Relaxed structures: In0.6875Ga0.3125As0.8125P0.1875/In0.4375Al0.5625As0.5P0.5 on In0.4375Al0.5625As0.5P0.5(001)

Each layer is strained to the substrate's lattice, and an alloy is one quasirandom cell.

Bulk In0.6875Ga0.3125As0.8125P0.1875, strained in its (001) plane (13 As, 5 Ga, 11 In and 3 P atoms), relaxed in r2SCAN+rVV10:
32
Lattice="8.1303 0 0 0 8.1303 0 0 0 12.1637" pbc="T T T"
In 4.058 4.132 0.619
Ga 0.009 4.095 0.664
In 4.094 8.071 0.673
In 8.107 8.114 0.718
As 6.196 4.07 2.142
As 1.936 4.083 2.168
As 2.048 8.12 2.244
P 6.089 8.125 2.219
In 1.993 2.037 3.814
In 6.131 1.999 3.755
In 1.99 6.097 3.813
In 6.139 6.128 3.755
As 4.081 2.026 5.348
As 4.074 6.099 5.319
As 8.121 6.203 5.445
As 8.107 1.914 5.477
In 0.013 4.08 6.925
In 4.047 4.078 6.91
In 4.088 8.11 6.961
Ga 8.1 8.095 6.985
P 6.194 8.022 8.405
As 6.088 4.17 8.47
As 1.935 8.124 8.486
As 2.037 4.07 8.554
In 6.135 1.983 9.845
Ga 1.996 2.023 9.902
Ga 2.049 6.11 9.927
Ga 6.092 6.144 9.877
P 4.086 6.134 11.197
As 3.985 2.006 11.289
As 8.12 6.032 11.312
As 0.078 2.114 11.403

Bulk In0.4375Al0.5625As0.5P0.5, strained in its (001) plane (9 Al, 8 As, 7 In and 8 P atoms), relaxed in r2SCAN+rVV10:
32
Lattice="8.1303 0 0 0 8.1303 0 0 0 11.4537" pbc="T T T"
In 8.091 0.077 0.615
Al 4.101 0.037 0.669
Al 4.14 4.025 0.712
Al 8.044 3.982 0.652
As 2.022 4.044 1.961
As 2.123 0.01 2.059
P 6.096 3.931 2.078
As 6.001 0.117 2.178
In 2.091 2.056 3.647
Al 6.062 2.096 3.605
In 6.086 6.024 3.552
In 2.048 6.068 3.603
P 8.018 2.053 4.923
P 8.116 6.081 5.037
P 4.203 2.061 5.12
As 4.086 6.08 5.24
In 8.047 0.036 6.449
Al 4.148 0.086 6.503
Al 4.101 3.985 6.539
In 8.093 4.03 6.5
As 2.111 0.124 7.876
P 2.127 3.939 7.852
P 6.011 0.02 7.99
P 5.996 4.052 7.966
Al 6.049 6.085 9.243
Al 2.023 2.098 9.319
Al 6.095 2.054 9.284
In 2.085 6.04 9.286
P 8.11 2.148 10.578
As 4.074 2.047 10.707
As 8.01 5.988 10.687
As 4.196 6.087 10.828

A superlattice of the two layers (13 Al, 32 As, 6 Ga, 29 In and 16 P atoms), relaxed in r2SCAN:
96
Lattice="8.1303 0 0 0 8.1303 0 0 0 35.427" pbc="T T T"
In 8.057 0.026 0.689
In 4.148 0.078 0.729
Ga 8.1 4.04 0.699
In 4.076 4.006 0.84
As 2.023 0.054 2.204
As 1.879 4.015 2.231
P 6.117 0.018 2.29
As 6.237 4.051 2.273
In 1.985 6.123 3.753
In 6.141 6.144 3.812
In 1.957 2.006 3.893
In 6.161 1.989 3.853
As 4.04 6.103 5.316
As 4.072 2.021 5.381
As 0.024 6.218 5.452
As 8.109 1.91 5.571
In 4.036 4.086 6.924
In 0.02 4.108 6.952
In 4.077 8.101 6.974
Ga 8.104 8.077 7.022
P 6.189 8.016 8.408
As 6.083 4.175 8.484
As 1.934 8.12 8.499
As 2.037 4.074 8.58
Ga 1.991 2.014 9.909
In 6.141 1.975 9.852
Ga 2.046 6.119 9.934
Ga 6.09 6.156 9.879
P 4.082 6.165 11.177
As 3.982 1.971 11.281
As 8.12 6.046 11.312
As 0.083 2.096 11.421
In 4.057 4.138 12.688
Ga 0.013 4.103 12.807
In 4.07 8.057 12.867
In 8.126 8.1 12.919
As 6.157 4.079 14.216
As 1.978 4.125 14.257
P 6.082 8.111 14.389
As 2.05 8.083 14.485
In 6.078 2.04 15.836
In 2.05 2.11 15.902
In 6.097 6.082 15.877
In 2.035 6.022 16.041
As 8.104 2.15 17.446
As 4.089 2.055 17.516
As 8.07 5.978 17.553
As 4.128 6.065 17.587
Al 4.094 0.018 18.883
In 8.103 0.036 18.943
Al 4.138 4.032 18.956
Al 8.047 4.02 18.988
As 2.044 4.046 20.244
As 2.157 0.007 20.332
As 5.971 0.107 20.428
P 6.075 3.948 20.351
Al 6.054 2.093 21.849
In 6.069 6.033 21.822
In 2.1 2.053 21.911
In 2.072 6.068 21.875
P 8.014 2.049 23.162
P 8.119 6.08 23.278
P 4.21 2.06 23.372
As 4.09 6.08 23.516
In 8.049 0.032 24.687
Al 4.152 0.091 24.747
In 8.092 4.028 24.74
Al 4.104 3.979 24.785
As 2.116 0.125 26.103
P 2.132 3.938 26.086
P 6.011 0.02 26.22
P 5.994 4.05 26.203
Al 6.091 2.049 27.506
Al 2.034 2.094 27.54
In 2.104 6.045 27.51
Al 6.043 6.089 27.464
P 8.113 2.145 28.763
As 4.079 2.034 28.94
As 8.014 5.991 28.872
As 4.205 6.099 29.065
In 8.095 0.079 30.24
Al 8.048 3.98 30.266
Al 4.11 0.04 30.384
Al 4.149 4.023 30.374
As 2.003 4.042 31.573
As 2.087 0.011 31.724
P 6.131 3.923 31.701
As 6.054 0.126 31.853
In 1.965 6.042 33.227
In 6.149 6.003 33.174
In 2.025 2.081 33.277
Al 6.112 2.126 33.26
P 4.182 2.09 34.624
P 8.021 2.147 34.685
As 4.074 6.064 34.714
P 8.104 5.986 34.778
